Relaxed structures: Fm-3m HfN(100) on Fm-3m Cu(100)

5 cells of HfN(100) on 8 of Cu(100), with [031] along [001]; the film is strained by +0.0% and +0.0% in the plane and +0.2% along its normal. The learned potential PET-MAD placed the film on the substrate, for up to three pairs of terminations. DFT then relaxed up to 6 Å on each side of the interface, with the rest of the substrate held and the rest of the film rigid, and the same atoms of each slab alone.

The interface (56 Cu, 30 Hf and 30 N atoms), relaxed in r2SCAN+rVV10:
116
Lattice="5.0479 5.0479 0 -5.0479 5.0479 0 0 0 38.4" pbc="T T F"
Cu 0 2.523 6.992
Cu -2.524 5.047 6.992
Cu 0 5.047 6.992
Cu 2.524 5.047 6.992
Cu -2.524 7.571 6.992
Cu 0 7.571 6.992
Cu 2.524 7.571 6.992
Cu 0 10.095 6.992
Cu 1.261 1.261 8.71
Cu -1.263 3.784 8.71
Cu 1.261 3.784 8.71
Cu 3.785 3.785 8.71
Cu -1.263 6.308 8.71
Cu 1.261 6.308 8.71
Cu 3.785 6.308 8.71
Cu 1.261 8.832 8.71
Cu 0.001 0.001 10.488
Cu -2.523 2.525 10.488
Cu 0.001 2.525 10.488
Cu 2.525 2.525 10.488
Cu -2.523 5.049 10.488
Cu 0.001 5.049 10.488
Cu 2.525 5.049 10.488
Cu 0.001 7.573 10.488
Cu -1.262 1.262 12.242
Cu 1.262 1.262 12.242
Cu -3.786 3.786 12.242
Cu -1.262 3.786 12.242
Cu 1.262 3.786 12.242
Cu 3.786 3.786 12.242
Cu -1.262 6.31 12.242
Cu 1.262 6.31 12.242
Cu 0.005 2.54 13.998
Cu 2.5 5.042 14.004
Cu -2.506 5.053 14.011
Cu -0.011 5.075 14.018
Cu -2.506 7.564 14.013
Cu -0.01 7.552 14.02
Cu 2.5 7.58 14.006
Cu 0.005 10.072 13.999
Cu -3.741 6.296 15.723
Cu 3.764 6.3 15.68
Cu -1.259 3.832 15.767
Cu 1.256 3.809 15.774
Cu 1.206 6.316 15.843
Cu -1.269 8.787 15.781
Cu 1.248 8.805 15.794
Cu -1.233 6.321 15.942
Cu 0.056 2.434 17.375
Cu 4.962 5.026 17.412
Cu -2.407 2.561 17.466
Cu 2.475 5.103 17.481
Cu 2.554 2.61 17.615
Cu -2.66 5.094 17.596
Cu -0.121 4.881 17.765
Cu 0.17 7.539 17.846
Hf 0.52 2.48 19.935
Hf 4.508 4.515 19.944
Hf -2.515 3.512 19.966
Hf 1.528 5.551 19.968
Hf -1.518 6.509 19.965
N 0.49 7.553 20.142
N 2.518 3.493 20.19
N -0.478 4.513 20.162
N -3.538 5.507 20.198
N 3.539 6.545 20.22
N 0.505 2.494 22.273
N -2.524 3.503 22.27
N 1.515 5.525 22.269
N -1.514 6.53 22.262
Hf 0.497 7.546 22.347
N -0.506 9.561 22.27
Hf 2.521 3.498 22.355
Hf -0.497 4.514 22.352
Hf -3.534 5.52 22.358
Hf 3.536 6.534 22.362
Hf 0.505 2.493 24.599
Hf -2.525 3.506 24.594
N 2.522 3.506 24.645
N -0.507 4.512 24.639
N -3.537 5.523 24.647
Hf 1.512 5.523 24.593
Hf -1.516 6.533 24.59
N 0.505 7.543 24.634
Hf -0.508 9.561 24.597
N 3.532 6.533 24.653
N 0.503 2.495 26.878
N -2.526 3.505 26.878
Hf 2.522 3.505 26.878
Hf -0.506 4.515 26.878
Hf -3.535 5.524 26.878
N 1.513 5.524 26.878
N -1.516 6.534 26.878
Hf 3.532 6.534 26.878
Hf 0.503 7.543 26.878
N -0.506 9.562 26.878
Hf 0.504 2.495 29.129
Hf -2.525 3.504 29.129
N 2.525 3.504 29.15
N -0.504 4.513 29.15
N -3.533 5.523 29.15
Hf 1.513 5.523 29.129
Hf -1.515 6.533 29.129
N 3.534 6.532 29.15
N 0.505 7.542 29.15
Hf -0.506 9.562 29.129
Hf 2.525 3.505 31.288
Hf -0.504 4.514 31.288
Hf -3.532 5.524 31.288
Hf 3.535 6.533 31.288
Hf 0.506 7.543 31.288
N 0.507 2.494 31.488
N -2.522 3.504 31.488
N 1.516 5.523 31.488
N -1.512 6.532 31.488
N -0.503 9.561 31.488

The strained slab of Fm-3m HfN(100) alone (30 Hf and 30 N atoms), relaxed in r2SCAN+rVV10:
60
Lattice="5.0479 5.0479 0 -5.0479 5.0479 0 0 0 25.6" pbc="T T F"
N 2.516 3.504 7.117
N -0.512 4.514 7.117
N -3.541 5.524 7.117
N 3.526 6.533 7.117
N 0.497 7.543 7.117
Hf 0.497 2.495 7.261
Hf -2.531 3.505 7.261
Hf 1.507 5.524 7.261
Hf -1.522 6.533 7.261
Hf -0.512 9.562 7.261
N 0.497 2.496 9.355
N -2.531 3.505 9.355
N 1.507 5.524 9.355
N -1.522 6.534 9.355
N -0.512 9.563 9.355
Hf 2.516 3.505 9.473
Hf -0.512 4.515 9.473
Hf -3.541 5.524 9.473
Hf 3.526 6.534 9.473
Hf 0.497 7.543 9.473
Hf 0.497 2.496 11.63
Hf -2.531 3.506 11.63
Hf 1.507 5.525 11.63
Hf -1.522 6.535 11.63
Hf -0.512 9.563 11.63
N 2.516 3.506 11.731
N -0.512 4.516 11.731
N -3.541 5.525 11.731
N 3.526 6.535 11.731
N 0.497 7.544 11.731
N 0.497 2.497 13.924
N -2.531 3.506 13.924
Hf 2.517 3.506 13.924
Hf -0.512 4.516 13.924
Hf -3.541 5.525 13.924
N 1.507 5.525 13.924
N -1.522 6.535 13.924
Hf 3.526 6.535 13.924
Hf 0.497 7.545 13.924
N -0.512 9.564 13.924
Hf 0.498 2.496 16.175
Hf -2.531 3.506 16.175
N 2.519 3.505 16.196
N -0.51 4.514 16.196
N -3.538 5.524 16.196
Hf 1.508 5.525 16.175
Hf -1.521 6.534 16.175
N 3.529 6.534 16.196
N 0.5 7.543 16.196
Hf -0.511 9.563 16.175
Hf 2.52 3.506 18.334
Hf -0.509 4.515 18.334
Hf -3.538 5.525 18.334
Hf 3.529 6.535 18.334
Hf 0.5 7.544 18.334
N 0.501 2.495 18.535
N -2.528 3.505 18.535
N 1.511 5.524 18.535
N -1.518 6.534 18.535
N -0.508 9.562 18.535
